Relaxed point defects in Pr2TeSiO4 (Pbcm)

Each is one defect in a periodic cell, named by the atoms that it adds and removes. Nearby atoms may have rearranged, and its site needn't be the most stable one. Unless it was free, the lattice is the bulk crystal's, which may come from another functional.

Pr in place of one Te atom (O32Pr17Si8Te7, charge +3), loosely relaxed in r2SCAN:
64
Lattice="6.3729 -7.2928 0 -6.3729 -7.2928 0 0 0 -11.3018" pbc="T T T"
Si 0.715 -12.778 -11.29
Si -0.771 -1.78 -11.123
O 4.491 -7.845 -11.01
O 1.746 -6.745 -10.976
O -1.777 -10.367 -10.922
O -4.591 -6.661 -10.874
O -1.604 -3.147 -10.908
O 0.252 -9 -10.065
O -0.282 -12.667 -9.978
O -0.296 -5.451 -10.027
O 0.252 -1.608 -9.837
Te 2.718 -10.863 -8.485
Pr -0.7 -10.694 -8.483
Te -2.509 -7.978 -8.484
Pr 4.397 -7.544 -8.481
Pr 0.663 -7.17 -8.481
Pr -5.287 -6.894 -8.483
Te 2.812 -4.758 -8.48
Pr -0.463 -3.59 -8.483
O 0.251 -1.605 -7.129
O -0.283 -12.668 -6.989
O 0.248 -9 -6.9
O -0.299 -5.45 -6.936
O -4.59 -6.66 -6.091
O -1.605 -3.145 -6.059
O -1.78 -10.367 -6.04
O 4.489 -7.844 -5.959
O 1.743 -6.745 -5.985
Si -0.771 -1.779 -5.842
Si 0.714 -12.778 -5.676
Si -0.789 -9.133 -5.631
Pr 2.359 -9.126 -5.586
Pr -3.935 -9.01 -5.582
Si 0.721 -5.521 -5.643
Pr -2.441 -5.41 -5.596
Pr 3.856 -5.315 -5.429
O 1.612 -4.182 -5.29
O 1.652 -11.516 -5.242
O -1.745 -7.87 -5.23
O 0.179 -1.746 -4.502
O -0.308 -12.998 -4.395
O 0.221 -9.304 -4.333
O -0.286 -5.653 -4.335
Pr 0.695 -11.257 -2.831
Te -2.641 -10.415 -2.832
Pr -0.749 -7.614 -2.831
Pr 5.725 -7.569 -2.831
Te 2.624 -6.821 -2.831
Te -3.823 -6.73 -2.831
Pr 0.631 -3.958 -2.829
Te -2.555 -3.059 -2.834
O -0.307 -12.997 -1.269
O 0.222 -9.304 -1.33
O -0.282 -5.654 -1.326
O 0.18 -1.748 -1.163
O 1.654 -11.516 -0.423
O -1.743 -7.87 -0.434
O 1.614 -4.184 -0.372
Pr 3.859 -5.313 -0.231
Pr 2.361 -9.126 -0.082
Pr -3.934 -9.009 -0.085
Pr -2.438 -5.413 -0.066
Si -0.786 -9.133 -0.031
Si 0.724 -5.522 -0.018

Pr in place of one Te atom (O32Pr17Si8Te7, charge +5), relaxed in r2SCAN:
64
Lattice="6.3729 -7.2928 0 -6.3729 -7.2928 0 0 0 -11.3018" pbc="T T T"
Si 0.737 -12.795 -11.259
Si -0.807 -1.756 -11.114
O 4.461 -7.814 -11.004
O -1.791 -10.395 -10.91
O 1.735 -6.754 -10.937
O -4.539 -6.666 -10.865
O -1.591 -3.156 -10.901
O 0.219 -9.004 -10.083
O -0.312 -5.446 -10.013
O -0.226 -12.739 -9.903
O 0.162 -1.519 -9.787
Pr -0.692 -10.706 -8.491
Te 2.794 -10.031 -8.489
Te -2.472 -7.997 -8.492
Pr 4.506 -7.39 -8.49
Pr 0.59 -7.194 -8.488
Pr -5.148 -6.954 -8.488
Te 2.806 -4.78 -8.493
Pr -0.464 -3.578 -8.486
O 0.18 -1.525 -7.181
O -0.225 -12.737 -7.074
O -0.312 -5.449 -6.964
O 0.216 -9.005 -6.897
O -1.79 -10.398 -6.066
O -4.536 -6.663 -6.112
O -1.583 -3.16 -6.084
O 4.466 -7.817 -5.979
O 1.737 -6.755 -6.041
Si -0.801 -1.759 -5.862
Si 0.739 -12.794 -5.718
Si 0.717 -5.532 -5.672
Si -0.811 -9.162 -5.631
Pr 2.335 -9.081 -5.483
Pr -3.934 -9.013 -5.545
Pr -2.428 -5.395 -5.493
Pr 3.843 -5.315 -5.409
O 1.672 -11.51 -5.338
O 1.606 -4.195 -5.31
O -1.764 -7.898 -5.219
O 0.167 -1.731 -4.536
O -0.288 -12.999 -4.44
O 0.192 -9.345 -4.326
O -0.27 -5.684 -4.35
Pr 0.669 -11.292 -2.836
Te -2.66 -10.444 -2.838
Pr -0.761 -7.643 -2.838
Pr 5.752 -7.579 -2.837
Te -3.837 -6.756 -2.841
Te 2.613 -6.847 -2.841
Pr 0.627 -3.996 -2.838
Te -2.547 -3.109 -2.845
O 0.192 -9.346 -1.352
O -0.271 -5.682 -1.325
O -0.29 -12.999 -1.235
O 0.166 -1.725 -1.134
O -1.762 -7.897 -0.459
O 1.607 -4.194 -0.366
O 1.672 -11.513 -0.338
Pr 3.845 -5.312 -0.261
Pr 2.335 -9.082 -0.202
Pr -2.428 -5.392 -0.181
Pr -3.934 -9.012 -0.143
Si -0.809 -9.161 -0.047
Si 0.716 -5.529 -0.004

Pr in place of one Te atom (O32Pr17Si8Te7, charge -1), loosely relaxed in r2SCAN:
64
Lattice="6.3729 -7.2928 0 -6.3729 -7.2928 0 0 0 -11.3018" pbc="T T T"
Pr 2.419 -9.15 -11.298
O 4.606 -7.862 -11.25
Pr -2.425 -5.48 -11.261
Si 0.776 -5.52 -11.289
Si -0.728 -1.835 -11.198
O -1.8 -10.347 -10.939
O -4.669 -6.711 -10.889
O 1.814 -6.72 -10.854
O -1.621 -3.157 -10.927
O 0.203 -9.011 -10.073
O -0.219 -12.485 -10.035
O -0.275 -5.398 -10.037
O 0.396 -1.77 -9.992
Te 2.66 -10.827 -8.484
Pr -0.767 -10.65 -8.484
Te -2.647 -7.642 -8.481
Pr 3.54 -7.432 -8.474
Pr 0.545 -7.218 -8.48
Pr -5.827 -7.082 -8.486
Te 2.661 -4.336 -8.487
Pr -0.562 -3.473 -8.479
O 0.402 -1.767 -6.974
O -0.224 -12.485 -6.93
O 0.201 -9.015 -6.892
O -0.267 -5.39 -6.926
O -4.672 -6.714 -6.08
O 1.813 -6.72 -6.102
O -1.809 -10.344 -6.029
O -1.617 -3.157 -6.047
Si -0.73 -1.831 -5.774
Si 0.76 -12.754 -5.656
Pr 2.412 -9.153 -5.657
O 4.601 -7.86 -5.727
Pr -2.423 -5.481 -5.706
Si 0.778 -5.516 -5.67
Pr -3.932 -9.069 -5.622
Si -0.796 -9.142 -5.612
Pr 3.937 -5.399 -5.601
O 1.752 -11.545 -5.201
O -1.729 -7.865 -5.222
O 1.675 -4.218 -5.237
O -0.265 -12.956 -4.369
O -0.227 -5.712 -4.366
O 0.223 -1.85 -4.415
O 0.227 -9.317 -4.336
Pr 0.787 -11.241 -2.834
Te -2.618 -10.376 -2.829
Pr -0.737 -7.61 -2.832
Pr 5.711 -7.58 -2.83
Te 2.646 -6.78 -2.831
Te -3.798 -6.721 -2.833
Pr 0.691 -3.98 -2.827
Te -2.493 -3.094 -2.834
O -0.266 -12.955 -1.294
O 0.235 -9.314 -1.33
O -0.224 -5.714 -1.294
O 0.233 -1.853 -1.25
O 1.749 -11.54 -0.47
O -1.728 -7.865 -0.439
O 1.671 -4.221 -0.424
Si -0.791 -9.142 -0.055
Pr 3.94 -5.402 -0.066
Si 0.761 -12.751 -0.01
Pr -3.928 -9.072 -0.027

Pr in place of one Te atom (O32Pr17Si8Te7, charge -3), loosely relaxed in r2SCAN:
64
Lattice="6.3729 -7.2928 0 -6.3729 -7.2928 0 0 0 -11.3018" pbc="T T T"
Pr -2.426 -5.483 -11.28
Si 0.78 -5.529 -11.274
Pr 3.967 -5.531 -11.288
Pr 2.552 -9.112 -11.039
O -1.595 -3.154 -11.011
O -1.759 -10.38 -10.944
O -4.661 -6.721 -10.946
O 1.767 -6.751 -10.806
O 0.412 -1.761 -10.108
O -0.196 -12.492 -10.04
O 0.206 -9.03 -10.042
O -0.287 -5.365 -10.039
Pr -0.8 -10.666 -8.48
Te -2.714 -7.672 -8.492
Pr 0.503 -7.185 -8.461
Pr -5.902 -7.094 -8.514
Te 2.61 -4.253 -8.469
Pr -0.636 -3.36 -8.542
Te 2.594 -11.018 -8.431
Pr 3.521 -7.393 -8.253
O 0.383 -1.74 -6.96
O -0.262 -12.498 -6.91
O 0.191 -9.023 -6.899
O -0.318 -5.33 -6.921
O 1.707 -6.726 -6.067
O -1.653 -3.099 -6.073
O -1.81 -10.339 -6.023
O -4.689 -6.707 -6.033
Pr -3.932 -9.075 -5.65
Si 0.718 -5.49 -5.665
Pr -2.456 -5.431 -5.68
Si -0.72 -1.824 -5.735
Si 0.73 -12.747 -5.638
Si -0.803 -9.131 -5.617
Pr 2.414 -9.113 -5.597
Pr 3.894 -5.405 -5.581
O 4.658 -7.838 -5.547
O 1.717 -11.521 -5.208
O -1.734 -7.849 -5.242
O 1.642 -4.213 -5.233
O -0.28 -5.681 -4.359
O 0.261 -1.899 -4.402
O -0.275 -12.919 -4.335
O 0.21 -9.298 -4.334
Te -2.495 -3.134 -2.887
Pr 0.808 -11.206 -2.81
Te -2.619 -10.344 -2.842
Pr -0.731 -7.605 -2.821
Pr 5.697 -7.594 -2.825
Te 2.614 -6.766 -2.842
Te -3.782 -6.707 -2.839
Pr 0.715 -3.984 -2.826
O 0.371 -2.004 -1.355
O -0.233 -12.883 -1.307
O 0.252 -9.308 -1.334
O -0.22 -5.716 -1.283
O 4.791 -7.904 -0.528
O 1.798 -11.52 -0.425
O -1.702 -7.884 -0.419
O 1.718 -4.271 -0.41
Si -0.663 -1.87 -0.052
Si 0.79 -12.733 -0.017
Si -0.751 -9.164 -0.049
Pr -3.879 -9.137 -0.019

Pr in place of one Te atom (O32Pr17Si8Te7, charge +2, atomic moments summing to 0.5 μB), loosely relaxed in r2SCAN:
64
Lattice="6.3729 -7.2928 0 -6.3729 -7.2928 0 0 0 -11.3018" pbc="T T T"
Si -0.758 -1.776 -11.16
O 4.541 -7.818 -11.125
O 1.758 -6.728 -10.982
O -1.799 -10.343 -10.932
O -4.622 -6.66 -10.882
O -1.613 -3.128 -10.914
O 0.232 -8.999 -10.062
O -0.261 -12.572 -10.016
O -0.286 -5.432 -10.037
O 0.261 -1.637 -9.868
Te 2.711 -10.956 -8.491
Pr -0.73 -10.681 -8.491
Te -2.585 -7.924 -8.492
Pr 4.151 -7.667 -8.467
Pr 0.643 -7.192 -8.491
Pr -5.445 -6.913 -8.494
Te 2.809 -4.743 -8.488
Pr -0.481 -3.58 -8.491
O 0.253 -1.635 -7.109
O -0.269 -12.581 -6.968
O 0.23 -8.998 -6.919
O -0.286 -5.433 -6.943
O -4.622 -6.662 -6.102
O -1.614 -3.132 -6.064
O -1.802 -10.343 -6.047
O 1.76 -6.729 -5.995
O 4.541 -7.823 -5.835
Si -0.758 -1.782 -5.811
Si 0.726 -12.751 -5.67
Si 0.735 -5.511 -5.652
Si -0.793 -9.123 -5.641
Pr 2.39 -9.117 -5.622
Pr -3.936 -9.002 -5.589
Pr -2.443 -5.411 -5.62
Pr 3.88 -5.322 -5.452
O 1.626 -4.175 -5.296
O 1.689 -11.514 -5.223
O -1.742 -7.854 -5.241
O 0.211 -1.779 -4.479
O -0.291 -12.966 -4.383
O 0.219 -9.296 -4.35
O -0.277 -5.647 -4.349
Pr 0.739 -11.23 -2.841
Te -2.629 -10.402 -2.838
Pr -0.742 -7.602 -2.839
Pr 5.714 -7.562 -2.841
Te 2.619 -6.788 -2.835
Te -3.808 -6.737 -2.841
Pr 0.641 -3.949 -2.839
Te -2.525 -3.058 -2.839
O -0.291 -12.966 -1.296
O 0.223 -9.295 -1.329
O -0.275 -5.645 -1.329
O 0.207 -1.769 -1.194
O 1.692 -11.511 -0.463
O -1.738 -7.854 -0.439
O 1.629 -4.174 -0.382
Pr 3.885 -5.326 -0.216
Pr -3.936 -9.001 -0.092
Pr -2.439 -5.408 -0.061
Si 0.73 -12.748 -0.013
Si -0.79 -9.124 -0.039
Pr 2.393 -9.113 -0.046
Si 0.737 -5.509 -0.026

Pr in place of one Te atom (O32Pr17Si8Te7, charge +4, atomic moments summing to 0.5 μB), relaxed in r2SCAN:
64
Lattice="6.3729 -7.2928 0 -6.3729 -7.2928 0 0 0 -11.3018" pbc="T T T"
Si 0.719 -12.78 -11.284
Si -0.781 -1.77 -11.122
O 4.472 -7.841 -10.99
O 1.753 -6.745 -10.951
O -1.781 -10.365 -10.917
O -4.577 -6.656 -10.868
O -1.591 -3.152 -10.915
O 0.244 -8.982 -10.079
O -0.263 -12.686 -9.951
O -0.296 -5.443 -10.021
O 0.225 -1.58 -9.822
Pr -0.711 -10.677 -8.49
Te 2.736 -10.574 -8.49
Te -2.496 -7.937 -8.49
Pr 4.384 -7.472 -8.49
Pr 0.632 -7.163 -8.49
Pr -5.248 -6.921 -8.49
Te 2.802 -4.738 -8.487
Pr -0.467 -3.577 -8.488
O 0.23 -1.578 -7.154
O -0.263 -12.686 -7.028
O -0.295 -5.446 -6.957
O 0.242 -8.982 -6.9
O -1.781 -10.366 -6.059
O -4.575 -6.656 -6.109
O -1.585 -3.154 -6.071
O 4.472 -7.843 -5.991
O 1.754 -6.746 -6.026
Si -0.779 -1.77 -5.857
Si 0.719 -12.78 -5.695
Si 0.729 -5.525 -5.663
Si -0.795 -9.132 -5.636
Pr -3.933 -9.002 -5.571
Pr -2.436 -5.407 -5.563
Pr 2.349 -9.117 -5.525
Pr 3.853 -5.304 -5.434
O 1.656 -11.512 -5.273
O 1.615 -4.186 -5.303
O -1.754 -7.873 -5.228
O 0.176 -1.731 -4.522
O -0.307 -12.997 -4.417
O -0.273 -5.667 -4.351
O 0.21 -9.314 -4.334
Pr 0.685 -11.265 -2.838
Te -2.645 -10.423 -2.838
Pr -0.756 -7.623 -2.837
Pr 5.73 -7.576 -2.839
Te 2.633 -6.837 -2.837
Te -3.825 -6.729 -2.836
Pr 0.638 -3.975 -2.838
Te -2.543 -3.084 -2.843
O -0.308 -12.997 -1.26
O 0.21 -9.315 -1.343
O -0.274 -5.665 -1.324
O 0.176 -1.73 -1.155
O 1.656 -11.514 -0.407
O -1.753 -7.872 -0.45
O 1.615 -4.185 -0.375
Pr 2.35 -9.116 -0.152
Pr 3.855 -5.303 -0.241
Pr -3.934 -9 -0.108
Pr -2.436 -5.408 -0.11
Si -0.794 -9.132 -0.04
Si 0.728 -5.523 -0.013

Pr in place of one Te atom (O32Pr17Si8Te7, charge -2, atomic moments summing to 0.5 μB), loosely relaxed in r2SCAN:
64
Lattice="6.3729 -7.2928 0 -6.3729 -7.2928 0 0 0 -11.3018" pbc="T T T"
Pr -2.436 -5.488 -11.283
Si 0.761 -5.523 -11.283
Pr 2.493 -9.157 -11.163
O -1.629 -3.126 -10.955
O -1.759 -10.377 -10.943
O -4.654 -6.729 -10.924
O 1.764 -6.742 -10.833
O -0.226 -12.531 -10.048
O 0.23 -9.043 -10.042
O -0.303 -5.369 -10.043
O 0.363 -1.714 -10.049
Te 2.591 -11.303 -8.477
Pr -0.782 -10.679 -8.475
Te -2.639 -7.736 -8.49
Pr 0.529 -7.182 -8.472
Pr -5.749 -7.041 -8.489
Te 2.568 -4.221 -8.488
Pr -0.666 -3.368 -8.51
Pr 3.556 -7.276 -8.328
O 0.372 -1.711 -6.97
O -0.254 -12.523 -6.901
O 0.219 -9.027 -6.902
O -0.31 -5.335 -6.92
O 1.765 -6.696 -6.108
O -1.667 -3.075 -6.091
O -1.792 -10.344 -6.027
O -4.663 -6.711 -6.049
Si 0.745 -5.486 -5.675
Pr -2.442 -5.444 -5.668
Si -0.732 -1.792 -5.746
Si 0.748 -12.759 -5.634
Pr -3.931 -9.08 -5.643
Si -0.788 -9.131 -5.622
Pr 2.416 -9.135 -5.645
O 4.628 -7.815 -5.585
Pr 3.92 -5.376 -5.543
O 1.73 -11.529 -5.204
O -1.724 -7.851 -5.248
O 1.654 -4.201 -5.229
O -0.25 -5.693 -4.366
O 0.236 -1.876 -4.404
O -0.252 -12.944 -4.329
O 0.224 -9.296 -4.337
Te -2.483 -3.124 -2.871
Pr 0.804 -11.217 -2.816
Te -2.621 -10.343 -2.831
Pr -0.733 -7.612 -2.823
Pr 5.686 -7.594 -2.796
Te 2.6 -6.78 -2.849
Te -3.779 -6.714 -2.83
Pr 0.711 -3.972 -2.827
O -0.24 -12.92 -1.313
O 0.266 -9.299 -1.315
O -0.235 -5.708 -1.295
O 0.325 -1.964 -1.311
O 1.764 -11.532 -0.443
O -1.703 -7.878 -0.407
O 4.713 -7.88 -0.358
O 1.691 -4.254 -0.422
Si 0.774 -12.756 -0.018
Si -0.755 -9.158 -0.039
Pr -3.895 -9.131 -0.006
Pr 3.943 -5.459 -0.041
Si -0.69 -1.847 -0.005

Si in place of one O atom (O31Pr16Si9Te8, charge +2), loosely relaxed in r2SCAN:
64
Lattice="6.3729 -7.2928 0 -6.3729 -7.2928 0 0 0 -11.3018" pbc="T T T"
Si -0.599 -9.136 -11.269
Pr 2.52 -9.248 -11.236
Pr -2.393 -5.598 -11.221
Pr 3.831 -5.642 -11.188
Si -0.658 -1.709 -11.21
Pr -3.643 -9.617 -10.921
O 1.662 -6.783 -10.908
O -1.504 -3.061 -10.928
O -1.47 -10.463 -10.833
O -0.279 -12.799 -10.052
O 0.394 -8.984 -9.961
O -0.297 -5.365 -9.989
O 0.361 -1.562 -9.931
Te 2.595 -11.534 -8.564
Pr -0.645 -10.655 -8.451
Te 3.793 -7.893 -8.469
Te -2.594 -7.815 -8.489
Pr 0.735 -7.011 -8.457
Pr -0.685 -3.349 -8.461
Te 2.603 -4.255 -8.413
Pr -5.7 -6.996 -8.348
O -0.301 -12.576 -6.928
O 0.282 -8.93 -6.931
O -0.299 -5.293 -6.943
O 0.3 -1.667 -6.901
O -1.721 -10.316 -6.037
O -4.674 -6.672 -6.001
O 1.702 -6.678 -6.044
O -1.719 -3.047 -6.042
Si -0.753 -9.057 -5.651
Pr -2.454 -5.413 -5.73
Si 0.718 -12.706 -5.635
Pr -3.917 -9.095 -5.62
Pr 2.456 -9.047 -5.613
Si 0.71 -5.444 -5.64
Pr 3.883 -5.394 -5.615
Si -0.737 -1.808 -5.625
O 1.697 -11.454 -5.268
O 4.661 -7.835 -5.254
O -1.738 -7.81 -5.249
O 1.671 -4.182 -5.232
O -0.324 -12.852 -4.365
O 0.269 -9.204 -4.358
O -0.321 -5.592 -4.359
O 0.266 -1.927 -4.316
Pr 0.645 -11.121 -2.869
Pr 5.486 -7.497 -2.902
Te -3.854 -6.587 -2.874
Te -2.651 -10.24 -2.791
Pr -0.706 -7.574 -2.797
Te 2.51 -6.681 -2.83
Pr 0.703 -3.929 -2.837
Te -2.542 -3.081 -2.779
O -0.63 -12.63 -1.399
O 0.394 -9.264 -1.273
O -0.342 -5.646 -1.28
O 0.507 -1.546 -1.158
Si -4.802 -7.397 -0.757
O 1.651 -11.626 -0.414
O 4.659 -7.857 -0.383
O 1.644 -4.283 -0.403
O -1.607 -7.925 -0.349
Si 0.496 -12.75 -0.197
Si 0.687 -5.538 -0.001

Si in place of one O atom (O31Pr16Si9Te8, charge +4), loosely relaxed in r2SCAN:
64
Lattice="6.3729 -7.2928 0 -6.3729 -7.2928 0 0 0 -11.3018" pbc="T T T"
Si 0.842 -12.756 -11.281
Si -0.683 -9.117 -11.283
Si -0.684 -1.817 -11.272
Pr 2.514 -9.26 -11.174
Pr 4.155 -5.458 -11.209
O -1.661 -10.37 -10.873
O -4.558 -6.701 -10.885
O -1.646 -3.086 -10.864
O 1.398 -6.505 -10.735
Si 0.961 -4.812 -10.152
O -0.182 -12.598 -9.991
O 0.34 -8.968 -9.988
O 0.337 -1.655 -9.987
Te 2.59 -11.456 -8.463
Pr -0.63 -10.666 -8.474
Te -2.536 -7.873 -8.485
Te 3.755 -7.698 -8.497
Te 2.574 -4.078 -8.47
Pr -5.592 -6.981 -8.445
Pr 0.606 -7.141 -8.267
Pr -0.839 -3.173 -8.34
O -0.306 -5.29 -6.956
O -0.296 -12.609 -6.92
O 0.282 -9.04 -6.906
O 0.224 -1.536 -6.893
O -1.78 -10.399 -6.091
O -4.649 -6.695 -6.038
O 1.673 -6.719 -5.989
O -1.71 -2.993 -5.992
Pr 2.438 -9.2 -5.685
Pr -2.482 -5.474 -5.653
Si 0.724 -12.758 -5.628
Si -0.777 -9.19 -5.641
Pr -3.933 -9.034 -5.587
Si 0.692 -5.456 -5.647
Pr 3.923 -5.447 -5.629
Si -0.792 -1.693 -5.606
O -1.729 -7.917 -5.253
O 1.648 -4.186 -5.261
O 1.716 -11.52 -5.228
O 4.549 -7.799 -5.15
O 0.243 -9.339 -4.358
O -0.337 -5.628 -4.37
O -0.301 -12.91 -4.34
O 0.268 -1.837 -4.346
Pr 0.516 -3.778 -3.024
Pr -0.863 -7.718 -2.896
Pr 0.737 -11.217 -2.816
Te -2.639 -10.511 -2.788
Te -3.822 -6.734 -2.812
Te -2.604 -2.986 -2.793
Pr 5.722 -7.532 -2.747
Te 2.498 -6.852 -2.709
O -0.344 -5.688 -1.469
O 0.329 -9.27 -1.271
O 0.326 -1.976 -1.271
O -0.222 -12.899 -1.234
Si 1.162 -5.917 -0.968
O 1.809 -11.519 -0.4
O -1.657 -7.863 -0.398
O 4.704 -7.859 -0.369
O 1.632 -4.358 -0.389
Pr -3.849 -8.974 -0.092
Pr -2.39 -5.451 -0.057

Si in place of one O atom (O31Pr16Si9Te8, charge +6), loosely relaxed in r2SCAN:
64
Lattice="6.3729 -7.2928 0 -6.3729 -7.2928 0 0 0 -11.3018" pbc="T T T"
Si -0.677 -9.076 -11.281
Pr -3.739 -9.339 -11.157
Si -0.597 -1.829 -11.193
Si 0.772 -12.474 -10.995
O -1.669 -2.99 -11.041
O 1.803 -6.664 -10.904
O -1.6 -10.364 -10.846
O -0.288 -5.353 -10.079
O 0.331 -8.919 -9.991
O 0.405 -1.766 -9.923
O -0.318 -12.511 -9.814
Te 3.645 -8.242 -8.583
Te -3.5 -5.06 -8.562
Te -2.844 -7.767 -8.476
Pr 0.776 -7.008 -8.493
Te 2.63 -4.099 -8.501
Pr -0.645 -3.52 -8.479
Pr -0.726 -10.589 -8.387
Pr -6.029 -7.141 -8.269
O 0.27 -1.847 -6.966
O -0.353 -12.542 -6.934
O 0.213 -8.866 -6.927
O -0.314 -5.393 -6.938
O -1.784 -10.262 -6.081
O 1.776 -6.69 -6.086
O -1.832 -3.169 -6.127
O -4.819 -6.768 -5.983
Si 0.723 -5.511 -5.662
Si -0.801 -1.982 -5.739
Si 0.668 -12.736 -5.65
Pr -3.99 -9.105 -5.6
Si -0.806 -9.032 -5.631
Pr 2.402 -9.04 -5.589
Pr 3.847 -5.324 -5.618
Pr -2.464 -5.416 -5.512
O 4.666 -7.927 -5.434
O 1.672 -11.5 -5.297
O 1.671 -4.232 -5.253
O -1.815 -7.824 -5.164
O -0.375 -12.861 -4.364
O 0.243 -9.23 -4.366
O 0.173 -2.098 -4.409
O -0.268 -5.679 -4.349
Pr 5.452 -7.656 -3.258
Pr 0.659 -11.157 -2.911
Pr 0.762 -3.998 -2.888
Te -2.557 -10.431 -2.79
Pr -0.722 -7.621 -2.809
Te 2.546 -6.813 -2.799
Te -2.557 -3.194 -2.824
Te -4.066 -6.818 -2.707
O 0.31 -9.268 -1.289
O -0.22 -5.66 -1.347
O 0.516 -1.63 -1.182
O -0.167 -12.783 -1.149
Si -5.797 -7.108 -0.825
O -1.705 -7.867 -0.377
O 1.674 -4.186 -0.442
O 5.254 -7.577 -0.315
Pr 2.445 -8.988 -0.17
Pr -2.318 -5.338 -0.25
O 1.823 -11.366 -0.127
Si 0.767 -5.483 -0.032
Pr 3.911 -5.374 -0.018

Si in place of one O atom (O31Pr16Si9Te8, charge -2), loosely relaxed in r2SCAN:
64
Lattice="6.3729 -7.2928 0 -6.3729 -7.2928 0 0 0 -11.3018" pbc="T T T"
Pr 3.871 -5.612 -11.225
Si -0.697 -1.916 -11.241
Pr -3.815 -9.556 -11.052
O -1.591 -10.368 -10.905
O 1.645 -6.813 -10.904
O -1.799 -3.08 -10.853
O -0.419 -12.499 -9.983
O 0.312 -8.952 -10.008
O -0.312 -5.363 -10.038
O 0.254 -1.958 -9.888
Pr -5.746 -7.049 -8.554
Te 2.499 -11.566 -8.541
Pr -0.721 -10.638 -8.475
Te 3.76 -7.905 -8.502
Pr 0.699 -7.027 -8.497
Te -2.597 -7.902 -8.442
Te 2.594 -4.282 -8.446
Pr -0.824 -3.43 -8.445
O -0.281 -5.349 -6.957
O -0.348 -12.602 -6.943
O 0.304 -8.945 -6.942
O 0.284 -1.723 -6.933
O -4.703 -6.709 -6.078
O -1.696 -10.354 -6.031
O 1.718 -6.716 -6.046
O -1.713 -3.071 -6.021
Si 0.702 -12.748 -5.681
Pr -3.93 -9.08 -5.656
Si -0.733 -9.089 -5.669
Pr -2.496 -5.464 -5.74
Si 0.731 -5.477 -5.663
Pr 2.478 -9.086 -5.638
Pr 3.927 -5.465 -5.583
Si -0.735 -1.801 -5.636
O 4.641 -7.844 -5.358
O 1.657 -11.467 -5.335
O -1.707 -7.842 -5.283
O 1.691 -4.214 -5.279
O -0.286 -12.901 -4.364
O 0.285 -9.215 -4.375
O -0.291 -5.625 -4.384
O 0.286 -1.927 -4.343
Te -3.723 -6.5 -3.008
Pr 0.665 -11.132 -2.872
Te -2.656 -10.264 -2.86
Pr -0.76 -7.556 -2.834
Te 2.649 -6.732 -2.831
Pr 0.721 -3.971 -2.849
Te -2.591 -3.006 -2.841
Pr 5.925 -7.536 -2.567
O -0.57 -12.542 -1.331
O 0.298 -9.183 -1.34
O -0.291 -5.659 -1.344
O 0.194 -2.302 -1.258
O 1.55 -11.304 -0.441
O 4.728 -7.919 -0.354
O -1.649 -7.836 -0.403
O 1.734 -4.395 -0.425
Si 0.544 -12.55 -0.057
Si -4.82 -7.111 -0.103
Pr -2.505 -5.451 -0.14
Si -0.686 -9.073 -0.019
Pr 2.479 -9.138 -0.02
Si 0.684 -5.567 -0.026

Si in place of one O atom (O31Pr16Si9Te8, charge -4), loosely relaxed in r2SCAN:
64
Lattice="6.3729 -7.2928 0 -6.3729 -7.2928 0 0 0 -11.3018" pbc="T T T"
Pr 3.784 -5.542 -11.299
Pr 2.455 -9.252 -11.216
Pr -2.291 -5.586 -11.045
O -1.723 -10.425 -10.863
O -4.642 -6.726 -10.899
O -1.664 -3.112 -10.919
O -0.273 -12.624 -10.012
O 0.267 -8.98 -10.043
O 0.148 -1.42 -10.026
Si 1.519 -4.184 -9.835
Pr 0.483 -6.615 -8.737
Te 2.522 -11.462 -8.461
Te -2.574 -7.812 -8.472
Te 3.668 -7.697 -8.543
Pr -5.667 -6.992 -8.474
Pr -0.894 -3.219 -8.481
Pr -0.611 -10.59 -8.443
Te 2.857 -4.046 -7.84
O -0.271 -12.625 -6.902
O 0.323 -8.938 -6.901
O -0.313 -5.195 -6.868
O 0.344 -1.613 -6.887
O -4.615 -6.681 -6.04
O 1.698 -6.682 -5.979
O -1.731 -2.977 -6.028
O -1.59 -10.38 -5.914
Pr 2.462 -8.972 -5.658
Si 0.76 -12.747 -5.638
Pr -3.889 -9.089 -5.567
Si -0.67 -9.091 -5.615
Si 0.707 -5.464 -5.618
Pr -2.457 -5.42 -5.644
Si -0.705 -1.77 -5.642
Pr 3.937 -5.434 -5.431
O 4.723 -7.792 -5.28
O 1.711 -11.481 -5.247
O -1.69 -7.868 -5.243
O 1.597 -4.204 -5.079
O -0.361 -5.688 -4.367
O -0.223 -12.915 -4.321
O 0.343 -9.226 -4.32
O 0.276 -1.934 -4.331
Te 2.607 -6.818 -2.982
Te -3.815 -6.757 -2.854
Pr 0.597 -4.011 -2.855
Te -2.586 -3.094 -2.876
Pr 0.755 -11.248 -2.802
Te -2.572 -10.442 -2.832
Pr -0.786 -7.639 -2.812
Pr 5.649 -7.599 -2.798
O -0.416 -5.75 -1.472
O -0.273 -12.965 -1.294
O 0.248 -9.361 -1.308
O 0.284 -2.008 -1.274
O 1.669 -4.57 -0.905
O 4.6 -7.935 -0.501
O 1.674 -11.527 -0.418
O -1.747 -7.978 -0.435
Si 0.702 -5.794 -0.163
O 1.791 -7.053 -0.122
Si 0.739 -12.792 0
Si -0.752 -9.195 -0.007
Pr -3.948 -9.119 -0.048
Si -0.757 -1.813 -0.01
